Relaxed structures from a DFT study of Y on N's site in free-standing monolayer h-BN

They can include metastable forms and reference structures, such as a clean host or a free molecule. Learned potentials proposed many of the starting structures, and made any amorphous part.

A slab (B81N80Y, charge +2), relaxed in r2SCAN+rVV10:
162
Lattice="22.4948 0 0 -11.2474 19.4811 0 0 0 16" pbc="T T F"
N 2.499 10.096 6.741
N 5.003 10.101 6.731
B 3.75 10.82 6.73
B 6.253 10.821 6.742
N 3.745 12.263 6.737
N 6.249 12.264 6.749
B 4.994 12.981 6.749
N 1.254 7.927 6.815
N 3.759 7.939 6.778
N 6.259 7.939 6.784
N 8.759 7.94 6.814
B 0.001 8.652 6.824
B 2.506 8.658 6.77
B 5.011 8.663 6.758
B 7.51 8.661 6.781
B 10.009 8.66 6.826
N -0.003 10.091 6.794
N 7.505 10.103 6.761
N 10.005 10.104 6.817
B -1.253 10.818 6.827
B 1.247 10.819 6.762
B 8.754 10.82 6.789
N -1.258 12.262 6.832
N 1.243 12.261 6.767
N 8.751 12.267 6.8
B -0.008 12.985 6.807
B 2.493 12.983 6.759
B 7.496 12.978 6.781
B 9.998 12.981 6.849
N -0.011 14.429 6.835
N 2.491 14.428 6.788
N 4.993 14.426 6.778
N 7.494 14.426 6.809
B 1.239 15.149 6.828
B 3.738 15.146 6.8
B 6.237 15.139 6.808
N 3.74 16.592 6.849
B 12.49 0.001 6.947
N 11.256 3.61 6.949
B 10.011 4.336 6.933
B 12.505 4.332 6.944
N 2.521 5.782 6.916
N 5.015 5.778 6.908
N 7.512 5.778 6.889
N 10.009 5.776 6.89
N 12.508 5.773 6.918
B 1.263 6.496 6.897
B 3.773 6.509 6.858
B 6.268 6.503 6.853
B 8.764 6.5 6.859
B 11.259 6.497 6.885
B 13.755 6.494 6.925
N -3.738 7.915 6.934
N -1.245 7.917 6.879
N 11.258 7.939 6.859
N 13.756 7.936 6.906
N 16.255 7.929 6.938
B -4.992 8.649 6.927
B -2.497 8.649 6.889
B 12.506 8.658 6.878
B 15.004 8.656 6.919
N -4.997 10.094 6.916
N -2.501 10.091 6.865
N 12.503 10.104 6.88
N 15 10.101 6.92
B -6.247 10.821 6.927
B -3.751 10.819 6.894
B 11.253 10.821 6.855
B 13.751 10.822 6.911
N -3.757 12.266 6.906
N 11.25 12.271 6.877
N 13.746 12.273 6.94
B -5.004 12.99 6.946
B -2.506 12.987 6.88
B 12.497 12.985 6.93
N -2.512 14.433 6.91
N 9.997 14.435 6.881
B 8.737 15.134 6.856
B -1.259 15.152 6.889
N -1.262 16.598 6.929
N 1.24 16.594 6.87
N 6.238 16.588 6.857
N 8.737 16.588 6.894
B -0.009 17.317 6.915
B 2.487 17.314 6.88
B 4.981 17.309 6.881
B 7.473 17.296 6.9
N -0.007 18.761 6.95
N 2.491 18.758 6.927
N 4.987 18.754 6.949
B 9.996 0.004 6.987
B 14.98 -0.002 6.956
N 9.999 1.447 6.991
N 12.498 1.444 6.966
N 14.997 1.44 6.992
B 8.76 2.174 7.011
B 11.251 2.169 6.967
B 13.744 2.166 6.976
B 16.238 2.163 7.03
N 8.759 3.613 6.971
N 13.755 3.607 6.972
N 16.257 3.601 7.031
B 7.52 4.342 6.967
B 15.001 4.329 6.987
B 17.501 4.322 7.048
B 5.032 4.351 7.049
N -2.475 5.729 7.018
N 0.011 5.755 6.982
N 15.008 5.768 6.962
N 17.511 5.757 7.005
B -3.736 6.473 6.984
B -1.243 6.483 6.951
B 16.254 6.488 6.966
N -6.254 12.271 6.95
B -7.502 12.991 6.968
N -7.513 14.449 7.015
N -5.014 14.441 6.984
N 12.491 14.443 6.978
B 11.241 15.143 6.952
B -6.258 15.16 7.026
B -3.758 15.156 6.967
B 13.735 15.161 7.031
N -3.765 16.605 7.012
N 11.236 16.612 7.01
B -2.506 17.321 6.988
B 9.973 17.283 6.95
N 7.475 18.746 6.985
N -2.507 18.766 7.021
N 9.964 18.752 7.002
B 6.217 19.474 7.004
B 7.503 0.01 7.079
B 22.367 0.041 7.089
N 17.496 1.433 7.07
N 7.502 1.452 7.075
B 6.273 2.185 7.125
B 18.729 2.157 7.132
N 6.265 3.619 7.058
N 18.767 3.585 7.113
B -2.477 4.292 7.098
B 2.548 4.374 7.104
N -8.776 16.633 7.11
N -6.271 16.617 7.08
B -7.51 17.332 7.124
B -5.005 17.326 7.073
B 12.469 17.327 7.116
N -5.01 18.774 7.13
B 8.687 19.457 7.054
B 5.011 0.021 7.209
N 20.001 1.409 7.203
B 21.242 2.091 7.235
N -1.188 3.522 7.178
N 3.775 3.626 7.208
B 0.028 4.34 7.151
N -7.523 18.795 7.213
B 2.513 0.049 7.311
N 5.007 1.462 7.254
N 1.295 3.665 7.283
N -10.06 18.846 7.266
B 3.8 2.208 7.368
N 2.511 1.476 7.649
B 1.349 2.384 7.828
Y 0.776 0.73 9.27

A slab (B81N80Y, charge +2, net moment 2 μB), relaxed in r2SCAN+rVV10:
162
Lattice="22.4948 0 0 -11.2474 19.4811 0 0 0 16" pbc="T T F"
Y -0.606 1.217 6.846
B 1.298 2.196 8.514
N 2.489 1.44 8.693
N 1.24 3.604 8.706
N 10.007 18.773 8.707
B 2.531 0 8.845
N 20.01 1.452 8.79
B 3.767 2.176 8.799
N 3.75 3.61 8.805
B 2.519 4.343 8.807
B 10 17.281 8.824
B -11.21 19.419 8.775
B 8.724 19.467 8.806
B 5.015 0.005 8.94
B 17.481 0.005 8.921
N 4.996 1.447 8.887
N 17.498 1.45 8.932
B 6.258 2.172 8.945
B 18.713 2.188 8.908
B 21.21 2.217 8.908
N 6.249 3.611 8.94
B 5.012 4.338 8.896
B 0.018 4.358 8.882
N 2.501 5.77 8.9
N 5.001 5.773 8.937
B 3.76 6.501 8.945
B 8.749 15.136 8.932
N 6.255 16.599 8.933
N 8.753 16.597 8.858
N 11.25 16.596 8.912
B 7.493 17.303 8.878
N -9.987 18.762 8.909
N -7.497 18.766 8.935
N 7.503 18.765 8.855
B 7.506 0.006 9.027
B 14.99 0.006 9.026
N 7.497 1.448 9.005
N 14.998 1.448 9.043
B 8.751 2.171 9.043
B 16.231 2.175 9.015
N -1.242 3.611 8.958
N 8.748 3.611 9.042
N 18.746 3.612 8.993
B 7.505 4.335 9.002
B 19.973 4.355 9.024
N 0.005 5.77 8.971
N 7.499 5.774 9.017
B 1.262 6.507 8.962
B 6.256 6.499 8.992
N 1.254 7.936 9.02
N 3.752 7.936 8.994
N 6.251 7.938 9.017
B 2.507 8.664 9.022
B 5.005 8.661 9.016
B 7.502 8.659 9.045
N 5.002 10.102 9.034
N 7.5 10.102 9.044
B 3.754 10.825 9.047
B 6.252 10.822 9.035
N 6.252 12.267 9.022
N 8.75 12.266 9.023
B 5.001 12.986 9.028
B 7.5 12.981 9.004
B 9.999 12.977 9.02
N 5.004 14.433 9.008
N 7.502 14.432 8.964
N 10 14.43 8.968
N 12.498 14.431 9.04
B 6.249 15.146 8.967
B 11.251 15.133 8.977
B 3.751 15.152 9.035
N -8.746 16.595 9.02
N 3.755 16.6 9.025
B -7.489 17.312 9.016
B 4.996 17.316 8.977
B 12.508 17.288 8.965
N -4.999 18.765 9.006
N 5.004 18.766 8.971
B 10 0.005 9.081
B 12.496 0.005 9.084
N 9.998 1.448 9.076
N 12.498 1.448 9.091
B 11.246 2.17 9.092
B 13.74 2.172 9.083
N 11.247 3.611 9.1
N 13.746 3.612 9.102
N 16.246 3.612 9.057
B 9.998 4.334 9.08
B 12.493 4.335 9.114
B 14.986 4.338 9.101
B 17.478 4.344 9.058
N -2.499 5.774 9.071
N 9.998 5.775 9.088
N 12.496 5.775 9.126
N 14.996 5.776 9.129
N 17.495 5.775 9.108
B -3.759 6.506 9.111
B -1.249 6.506 9.057
B 8.751 6.497 9.06
B 11.246 6.497 9.114
B 13.742 6.499 9.137
B 16.238 6.502 9.133
N -3.749 7.938 9.136
N -1.247 7.934 9.093
N 8.749 7.938 9.067
N 11.247 7.939 9.114
N 13.746 7.939 9.144
N 16.246 7.939 9.149
B -2.5 8.665 9.127
B 0.005 8.664 9.073
B 9.999 8.658 9.09
B 12.495 8.659 9.13
N -2.497 10.101 9.138
N 0.003 10.1 9.097
N 2.503 10.102 9.052
N 9.999 10.102 9.08
N 12.497 10.103 9.12
N 14.997 10.103 9.147
B -6.249 10.824 9.15
B -3.749 10.826 9.149
B -1.247 10.826 9.125
B 1.254 10.826 9.082
B 8.75 10.819 9.052
B 11.248 10.819 9.09
B 13.746 10.821 9.129
N -6.248 12.268 9.139
N -3.748 12.268 9.144
N -1.247 12.267 9.129
N 1.253 12.267 9.093
N 3.753 12.268 9.051
N 11.249 12.266 9.062
N 13.747 12.267 9.11
B -7.496 12.983 9.118
B -4.997 12.988 9.138
B -2.497 12.99 9.137
B 0.003 12.99 9.113
B 2.503 12.989 9.072
B 12.499 12.979 9.074
N -7.498 14.432 9.095
N -4.999 14.434 9.121
N -2.498 14.434 9.127
N 0.003 14.433 9.111
N 2.504 14.434 9.069
B -8.743 15.14 9.056
B -6.245 15.15 9.097
B -3.746 15.154 9.116
B -1.247 15.155 9.117
B 1.252 15.155 9.091
N -6.25 16.6 9.061
N -3.75 16.6 9.09
N -1.248 16.599 9.106
N 1.254 16.599 9.087
B -4.992 17.319 9.055
B -2.496 17.321 9.09
B 0.002 17.32 9.097
B 2.499 17.32 9.059
N -2.499 18.765 9.068
N 0.002 18.764 9.092
N 2.503 18.765 9.059
B -5.003 8.664 9.15
B 14.993 8.662 9.15
N -4.998 10.103 9.154

A slab (B81N80Y, net moment 2 μB), relaxed in r2SCAN+rVV10:
162
Lattice="22.4948 0 0 -11.2474 19.4811 0 0 0 16" pbc="T T F"
B 12.491 -0.001 6.624
N 9.999 1.444 6.648
N 12.497 1.442 6.634
B 11.248 2.165 6.642
N 5 10.102 6.647
B 6.25 10.823 6.642
N 3.745 12.262 6.633
N 6.248 12.266 6.633
B 2.494 12.982 6.641
B 4.995 12.983 6.623
N 2.492 14.425 6.623
N 4.992 14.426 6.612
B 1.242 15.147 6.636
B 3.742 15.146 6.609
B 6.242 15.146 6.63
N 1.242 16.591 6.623
N 3.74 16.59 6.603
N 6.238 16.588 6.633
B -0.008 17.314 6.641
B 2.491 17.313 6.609
B 4.989 17.311 6.618
N -0.006 18.758 6.633
N 2.492 18.756 6.612
N 4.987 18.754 6.633
B 3.74 19.478 6.63
B 7.493 0.004 6.724
B 9.993 0 6.654
N 7.502 1.446 6.705
N 14.994 1.44 6.657
N 17.49 1.435 6.736
B 8.751 2.167 6.668
B 13.746 2.164 6.655
B 16.244 2.16 6.712
N 6.261 3.614 6.738
N 8.755 3.611 6.662
N 11.253 3.609 6.652
N 13.753 3.607 6.683
B 7.507 4.334 6.687
B 10.004 4.332 6.657
B 12.503 4.33 6.675
B 15.004 4.326 6.73
N 5.01 5.779 6.738
N 7.507 5.777 6.673
N 10.006 5.776 6.664
N 12.505 5.774 6.696
B 6.257 6.499 6.687
B 8.756 6.498 6.664
B 11.255 6.497 6.685
B 13.755 6.494 6.734
N 3.754 7.938 6.705
N 6.255 7.941 6.662
N 8.755 7.942 6.664
N 11.255 7.941 6.7
B 2.501 8.652 6.724
B 5.003 8.659 6.668
B 7.504 8.662 6.656
B 10.004 8.663 6.685
B 12.504 8.662 6.734
N -0.001 10.092 6.749
N 2.498 10.096 6.687
N 7.503 10.105 6.652
N 10.003 10.107 6.696
B 1.247 10.815 6.703
B 3.747 10.818 6.653
B 8.752 10.827 6.675
B 11.252 10.83 6.734
N -1.254 12.26 6.733
N 1.245 12.26 6.674
N 8.75 12.271 6.682
B -0.005 12.982 6.691
B 7.497 12.987 6.655
B 9.999 12.995 6.73
N -2.507 14.429 6.733
N -0.007 14.426 6.669
N 7.495 14.43 6.657
B -1.257 15.15 6.691
B 8.743 15.152 6.712
N -3.758 16.599 6.749
N -1.257 16.594 6.674
N 8.738 16.594 6.736
B -2.507 17.318 6.703
B 7.485 17.306 6.693
N 7.477 18.747 6.729
N -2.505 18.761 6.687
B 6.233 19.474 6.693
N 5.009 1.453 6.839
B 6.255 2.171 6.755
N 16.254 3.602 6.756
B 5.013 4.337 6.801
B 17.508 4.318 6.831
N 2.513 5.776 6.839
N 15.005 5.769 6.757
N 17.507 5.76 6.84
B 3.758 6.496 6.755
B 16.256 6.487 6.801
N -3.74 7.919 6.844
N -1.243 7.918 6.84
N 1.253 7.927 6.786
N 13.754 7.938 6.753
N 16.253 7.931 6.807
B -4.99 8.649 6.822
B -2.492 8.644 6.828
B 0.003 8.646 6.793
B 15.003 8.658 6.786
N -4.996 10.096 6.814
N -2.498 10.091 6.797
N 12.502 10.107 6.753
N 15 10.103 6.797
B -6.246 10.824 6.809
B -3.747 10.818 6.8
B -1.25 10.815 6.76
B 13.75 10.829 6.786
N -6.252 12.271 6.814
N -3.753 12.264 6.785
N 11.249 12.274 6.757
N 13.746 12.275 6.807
B -7.502 13 6.822
B -5.002 12.991 6.8
B -2.504 12.985 6.75
B 12.497 12.999 6.8
N -7.509 14.447 6.844
N -5.007 14.437 6.797
N 9.997 14.44 6.756
N 12.492 14.446 6.84
B -6.257 15.165 6.828
B -3.756 15.155 6.76
B 11.244 15.168 6.831
N -6.261 16.61 6.84
B -5.008 17.325 6.793
N -5.006 18.767 6.786
B 4.993 0.013 6.86
B 18.738 2.15 6.855
N 3.776 3.623 6.942
N 18.758 3.59 6.902
N -2.481 5.739 6.923
N 0.013 5.748 6.95
B -3.732 6.471 6.869
B -1.235 6.471 6.904
B 1.258 6.482 6.861
B -8.759 15.178 6.869
N -8.768 16.628 6.923
N 11.238 16.614 6.902
B -7.511 17.34 6.904
B 9.982 17.317 6.855
N -7.513 18.783 6.949
B 8.711 19.46 6.879
N 19.974 1.416 6.964
B 3.77 2.18 6.985
B -2.469 4.287 6.975
B 2.523 4.339 6.985
B -10.019 17.363 6.975
N 9.963 18.754 6.964
B 2.496 0.043 7.115
N -1.214 3.544 7.122
B 0.035 4.304 7.115
N -10.034 18.822 7.121
N 2.542 1.474 7.231
N 1.298 3.629 7.231
B 22.409 0.026 7.277
B 21.224 2.077 7.277
B 1.395 2.249 7.713
Y -0.139 1.362 9.397

A slab (B81N80Y, net moment 2 μB), relaxed in r2SCAN+rVV10:
162
Lattice="22.4948 0 0 -11.2474 19.4811 0 0 0 16" pbc="T T F"
Y -1.043 1.89 6.793
B 11.249 19.42 8.057
N -10.015 18.747 8.445
N 11.249 16.566 8.533
N 10.014 18.731 8.477
B 11.25 15.131 8.643
B 10.007 17.29 8.584
B 12.489 17.307 8.566
N 10 14.41 8.71
N 12.498 14.412 8.7
B 13.741 15.145 8.741
N -8.762 16.588 8.714
N 8.761 16.58 8.737
B 2.418 0.003 8.794
N 11.249 12.247 8.788
N 8.75 12.251 8.837
N 13.748 12.253 8.821
B 10 12.97 8.777
B 12.498 12.972 8.768
B 14.994 12.983 8.839
N -7.504 14.427 8.816
N 7.506 14.422 8.836
B 8.756 15.137 8.758
B -7.527 17.325 8.822
B 7.528 17.314 8.848
B 8.826 19.461 8.804
N -1.2 3.621 8.895
B -2.459 4.333 8.935
B 0.01 4.397 8.908
N -2.48 5.778 8.902
N 0.004 5.821 8.88
B -3.733 6.495 8.936
B -1.245 6.525 8.887
B 1.255 6.525 8.919
N -3.741 7.94 8.927
N -1.248 7.962 8.897
N 1.253 7.963 8.925
B 9.997 8.642 8.95
B 12.501 8.642 8.938
B 15.004 8.647 8.94
B -4.993 8.658 8.936
B -2.498 8.676 8.916
B 0.003 8.682 8.917
N -4.996 10.102 8.925
N -2.499 10.117 8.931
N 0.002 10.122 8.938
N 7.498 10.09 8.932
N 9.999 10.085 8.894
N 12.5 10.085 8.884
N 15.001 10.091 8.904
B -6.248 10.821 8.905
B -3.751 10.834 8.931
B -1.249 10.841 8.943
B 6.251 10.819 8.935
B 8.749 10.809 8.887
B 11.249 10.806 8.855
B 13.749 10.81 8.869
N -6.25 12.265 8.886
N -3.752 12.277 8.937
N 6.253 12.262 8.91
B -5.004 12.995 8.913
B 5.007 12.992 8.935
B 7.503 12.979 8.859
N -5.008 14.439 8.918
N 5.01 14.436 8.935
B -6.261 15.159 8.872
B 6.263 15.153 8.892
N -6.271 16.604 8.888
N 6.272 16.599 8.91
N -7.557 18.769 8.89
N 7.557 18.761 8.917
B 4.939 0 9.009
N 17.592 1.441 9.045
N 20.191 1.434 8.992
B 18.87 2.15 9.033
N 1.207 3.627 8.977
N 18.803 3.595 9.013
B 2.467 4.33 9.001
B 15.024 4.316 9.047
B 17.537 4.316 9.018
N 2.486 5.779 8.962
N 4.979 5.761 9.041
N 9.994 5.759 9.045
N 12.505 5.759 9.031
N 15.015 5.759 9.016
N 17.521 5.761 8.98
B 3.738 6.495 8.995
B 6.234 6.481 9.034
B 8.74 6.478 9.031
B 11.249 6.478 9.016
B 13.758 6.479 9.004
B 16.264 6.483 8.984
N 3.745 7.94 8.978
N 6.242 7.927 8.999
N 8.745 7.922 8.986
N 11.25 7.921 8.968
N 13.755 7.922 8.961
N 16.257 7.927 8.954
B 7.495 8.646 8.973
B 2.504 8.675 8.954
B 4.997 8.657 8.981
N 2.503 10.117 8.96
N 5 10.101 8.961
B 1.254 10.841 8.957
B 3.754 10.832 8.961
N -1.25 12.283 8.964
N 1.253 12.283 8.973
N 3.755 12.276 8.959
B -2.503 13.002 8.96
B 0.002 13.004 8.98
B 2.506 13.001 8.974
N -2.505 14.445 8.979
N 0.001 14.446 9.001
N 2.508 14.444 8.989
B -3.759 15.164 8.963
B -1.253 15.166 9.006
B 1.255 15.165 9.009
B 3.762 15.162 8.975
N -3.766 16.607 8.992
N -1.255 16.608 9.033
N 1.258 16.608 9.034
N 3.768 16.606 9
B -5.024 17.325 8.97
B -2.513 17.326 9.033
B 0.001 17.326 9.049
B 2.515 17.325 9.035
B 5.026 17.322 8.982
N -5.04 18.768 9.026
N 5.043 18.766 9.028
B 6.309 19.477 9.011
B 7.464 0.001 9.067
B 9.988 0.002 9.082
B 12.51 0.002 9.078
B 15.032 0.001 9.059
N 2.317 1.433 9.054
N 4.909 1.442 9.071
N 7.455 1.443 9.093
N 9.986 1.444 9.096
N 12.514 1.444 9.089
N 15.045 1.443 9.074
B 3.621 2.146 9.079
B 1.003 2.179 9.115
B 6.184 2.154 9.092
B 8.721 2.157 9.097
B 11.249 2.158 9.092
B 13.777 2.157 9.08
B 16.313 2.155 9.06
N 3.696 3.594 9.078
N 6.212 3.597 9.097
N 8.73 3.599 9.093
N 11.25 3.6 9.082
N 13.769 3.599 9.069
N 16.288 3.597 9.051
B 4.959 4.313 9.076
B 7.473 4.315 9.084
B 9.99 4.316 9.075
B 12.508 4.316 9.063
N 7.484 5.759 9.056
N -2.519 18.768 9.066
N 0.002 18.768 9.074
N 2.523 18.768 9.062
B -0.928 2.175 9.207

A slab (B81N80Y), relaxed in r2SCAN+rVV10:
162
Lattice="22.4948 0 0 -11.2474 19.4811 0 0 0 16" pbc="T T F"
B -0.868 2.181 6.84
B 0.937 2.154 7.025
N 2.306 1.423 7.119
N 16.289 3.6 7.149
N 18.806 3.6 7.138
B 7.463 0.001 7.171
B 9.988 0.002 7.176
B 12.512 0.003 7.186
B 15.037 0.003 7.201
B 17.564 0.001 7.249
N 4.901 1.439 7.151
N 7.45 1.443 7.151
N 9.984 1.444 7.158
N 12.514 1.445 7.164
N 15.049 1.445 7.169
N 17.6 1.446 7.192
B 3.6 2.135 7.151
B 6.174 2.151 7.155
B 8.716 2.156 7.157
B 11.248 2.158 7.161
B 13.779 2.158 7.161
B 16.319 2.158 7.163
B 18.888 2.153 7.172
N -1.194 3.632 7.193
N 3.678 3.587 7.235
N 6.201 3.595 7.183
N 8.724 3.598 7.175
N 11.247 3.6 7.171
N 13.769 3.6 7.163
B -2.454 4.338 7.203
B 4.944 4.306 7.242
B 7.464 4.312 7.201
B 9.985 4.315 7.19
B 12.505 4.316 7.179
B 15.025 4.317 7.165
B 17.541 4.318 7.153
N 9.989 5.757 7.229
N 12.503 5.759 7.211
N 15.014 5.76 7.193
N 17.521 5.764 7.198
B 11.245 6.477 7.243
B 13.756 6.479 7.222
B 16.264 6.484 7.214
N -1.252 16.609 7.247
B -2.511 17.326 7.228
B 0.004 17.327 7.232
N -5.039 18.766 7.197
N -2.518 18.768 7.186
N 0.004 18.769 7.194
N 2.526 18.77 7.209
N 5.049 18.77 7.241
B -6.31 19.479 7.202
N 20.209 1.445 7.256
N -2.479 5.783 7.287
N 4.968 5.753 7.324
N 7.476 5.756 7.255
B -3.733 6.498 7.258
B 6.225 6.475 7.311
B 8.733 6.475 7.266
N -3.741 7.942 7.298
N 8.74 7.919 7.317
N 11.246 7.919 7.293
N 13.753 7.922 7.269
N 16.256 7.928 7.26
B 9.993 8.64 7.33
B 12.499 8.642 7.307
B 15.002 8.648 7.284
B -4.994 8.66 7.29
B -2.5 8.679 7.345
N -4.997 10.104 7.318
N 15 10.091 7.328
B -6.248 10.822 7.333
B -3.751 10.836 7.334
N -3.751 12.278 7.335
B -5.004 12.996 7.341
B -2.502 13.003 7.331
B 0.003 13.006 7.348
N -5.006 14.439 7.334
N -2.503 14.446 7.306
N 0.004 14.448 7.313
N 2.51 14.446 7.335
B -3.758 15.165 7.299
B -1.251 15.167 7.288
B 1.258 15.167 7.302
B 3.765 15.164 7.333
N -6.269 16.602 7.338
N -3.764 16.607 7.26
N 1.261 16.61 7.26
N 3.773 16.608 7.292
B -5.023 17.325 7.262
B 2.519 17.327 7.251
B 5.031 17.326 7.298
N -7.556 18.765 7.314
B 2.418 0.005 7.399
N 1.175 3.595 7.415
B 2.447 4.308 7.389
B -0.003 4.402 7.377
N -0.003 5.828 7.441
B -1.248 6.53 7.369
B 3.727 6.483 7.404
N 3.739 7.932 7.424
N 6.236 7.921 7.358
N -1.251 7.967 7.387
B 7.489 8.642 7.354
B 0.001 8.684 7.422
B 2.501 8.673 7.441
B 4.991 8.651 7.395
N -2.5 10.12 7.352
N 0.002 10.124 7.405
N 2.502 10.116 7.424
N 4.997 10.098 7.405
N 7.495 10.087 7.389
N 9.996 10.083 7.382
N 12.499 10.084 7.361
B -1.249 10.843 7.37
B 1.254 10.842 7.404
B 3.753 10.832 7.408
B 6.248 10.816 7.402
B 8.747 10.807 7.405
B 11.248 10.805 7.401
B 13.748 10.81 7.367
N -6.25 12.265 7.356
N -1.249 12.285 7.351
N 1.254 12.284 7.376
N 3.755 12.276 7.391
N 6.252 12.262 7.411
N 8.749 12.251 7.445
N 13.748 12.252 7.414
B 2.507 13.002 7.368
B 5.008 12.993 7.392
B 7.504 12.98 7.435
B 14.994 12.984 7.395
N -7.503 14.427 7.415
N 5.013 14.438 7.374
N 7.508 14.424 7.446
B -6.26 15.159 7.363
B 6.266 15.157 7.397
N 6.278 16.603 7.371
B -7.526 17.325 7.394
B 7.536 17.32 7.42
N 7.566 18.769 7.356
B 8.842 19.475 7.449
N 2.474 5.763 7.459
B 1.249 6.523 7.465
N 1.25 7.962 7.461
N 11.249 12.247 7.462
B 10.001 12.971 7.484
B 12.499 12.972 7.47
N 10.003 14.411 7.543
N 12.499 14.412 7.534
B 8.76 15.141 7.504
B 13.742 15.146 7.487
N -8.76 16.587 7.508
N 8.768 16.584 7.519
B 11.253 15.132 7.597
N 11.255 16.567 7.704
B 10.018 17.299 7.654
B 12.492 17.309 7.661
N -10.009 18.749 7.78
N 10.03 18.737 7.759
B 11.264 19.443 8.156
Y -0.793 2.182 9.16

A slab (B81N80Y, net moment 4 μB), relaxed in r2SCAN+rVV10:
162
Lattice="22.4948 0 0 -11.2474 19.4811 0 0 0 16" pbc="T T F"
B 0.001 0.087 6.818
B 7.5 0.001 7.147
B 9.998 0.001 7.14
B 12.497 0.001 7.138
B 14.996 0.001 7.143
N 9.997 1.444 7.148
N 12.498 1.444 7.147
N 11.248 12.272 7.149
B 7.5 12.992 7.149
B 9.998 12.994 7.143
B 12.497 12.994 7.145
N -7.501 14.437 7.144
N -5 14.431 7.147
N -2.499 14.429 7.149
N 0 14.429 7.148
N 2.5 14.429 7.145
N 5 14.431 7.14
N 7.502 14.437 7.138
N 9.999 14.44 7.13
N 12.496 14.44 7.132
B -8.75 15.162 7.139
B -6.249 15.154 7.142
B -3.749 15.152 7.144
B -1.249 15.151 7.144
B 1.25 15.151 7.142
B 3.749 15.152 7.138
B 6.249 15.154 7.135
B 8.751 15.162 7.134
B 11.248 15.163 7.119
N -8.753 16.61 7.14
N -6.249 16.597 7.137
N -3.749 16.595 7.138
N -1.249 16.595 7.137
N 1.25 16.595 7.134
N 3.749 16.595 7.132
N 6.249 16.597 7.129
N 8.753 16.61 7.135
N 11.248 16.611 7.1
B -10.001 17.337 7.12
B -7.496 17.32 7.139
B -4.998 17.318 7.14
B -2.499 17.317 7.137
B 0 17.316 7.135
B 2.499 17.317 7.133
B 4.998 17.318 7.133
B 7.497 17.32 7.133
B 10.001 17.337 7.118
N -10.005 18.796 7.115
N -4.997 18.761 7.147
N -2.499 18.76 7.139
N 0 18.76 7.135
N 2.499 18.76 7.135
N 4.998 18.761 7.14
N 7.494 18.761 7.147
N 10.006 18.796 7.114
B 2.512 0.003 7.179
B 5.003 0.002 7.162
B 17.493 0.002 7.156
B 19.983 0.003 7.175
N 4.994 1.443 7.179
N 7.497 1.444 7.157
N 14.999 1.444 7.154
N 17.501 1.443 7.176
B 3.743 2.164 7.227
B 6.246 2.165 7.175
B 8.747 2.165 7.158
B 11.248 2.166 7.154
B 13.748 2.165 7.157
B 16.249 2.165 7.173
B 18.752 2.164 7.225
N 3.745 3.603 7.246
N 6.246 3.607 7.192
N 8.747 3.608 7.171
N 11.248 3.609 7.165
N 13.748 3.608 7.17
N 16.249 3.607 7.191
N 18.75 3.603 7.245
B 4.995 4.326 7.217
B 7.497 4.329 7.184
B 9.997 4.33 7.172
B 12.498 4.33 7.172
B 14.999 4.329 7.184
B 17.5 4.326 7.216
N -2.494 5.76 7.237
N 2.495 5.76 7.238
N 4.996 5.769 7.213
N 7.497 5.772 7.191
N 9.998 5.773 7.18
N 12.498 5.773 7.181
N 14.998 5.772 7.192
N 17.499 5.769 7.212
B -3.744 6.486 7.218
B -1.248 6.486 7.241
B 1.249 6.486 7.242
B 3.745 6.486 7.218
B 6.247 6.492 7.199
B 8.747 6.495 7.186
B 11.248 6.495 7.181
B 13.748 6.495 7.186
B 16.249 6.492 7.199
N -3.747 7.931 7.206
N -1.249 7.93 7.218
N 1.249 7.93 7.218
N 3.747 7.931 7.206
N 6.248 7.936 7.194
N 8.748 7.938 7.184
N 11.248 7.939 7.18
N 13.747 7.938 7.185
N 16.248 7.936 7.194
B -4.997 8.655 7.195
B -2.498 8.654 7.205
B 0 8.653 7.211
B 2.498 8.654 7.205
B 4.997 8.655 7.194
B 7.498 8.659 7.184
B 9.998 8.661 7.178
B 12.498 8.661 7.179
B 14.998 8.659 7.186
N -4.998 10.1 7.185
N -2.499 10.098 7.191
N 0 10.097 7.195
N 2.499 10.098 7.19
N 4.999 10.1 7.182
N 7.499 10.103 7.174
N 9.998 10.105 7.169
N 12.497 10.105 7.17
N 14.997 10.103 7.177
B -6.248 10.824 7.175
B -3.748 10.821 7.181
B -1.249 10.82 7.186
B 1.25 10.82 7.185
B 3.749 10.821 7.179
B 6.249 10.824 7.172
B 8.748 10.826 7.165
B 11.248 10.827 7.162
B 13.747 10.826 7.167
N -6.25 12.268 7.162
N -3.749 12.265 7.167
N -1.25 12.263 7.17
N 1.25 12.263 7.169
N 3.75 12.265 7.164
N 6.25 12.268 7.157
N 8.749 12.271 7.152
N 13.746 12.271 7.155
B -7.499 12.992 7.153
B -4.999 12.988 7.159
B -2.499 12.986 7.162
B 0 12.985 7.162
B 2.5 12.986 7.159
B 4.999 12.988 7.154
N -7.494 18.761 7.152
N 2.487 1.438 7.272
N 20.008 1.438 7.27
N -1.237 3.584 7.336
N 1.237 3.584 7.337
B -2.49 4.313 7.264
B 0 4.322 7.325
B 2.49 4.313 7.265
N 0 5.763 7.267
B -1.23 2.143 7.488
B 1.23 2.143 7.489
Y -0.002 0.537 9.182
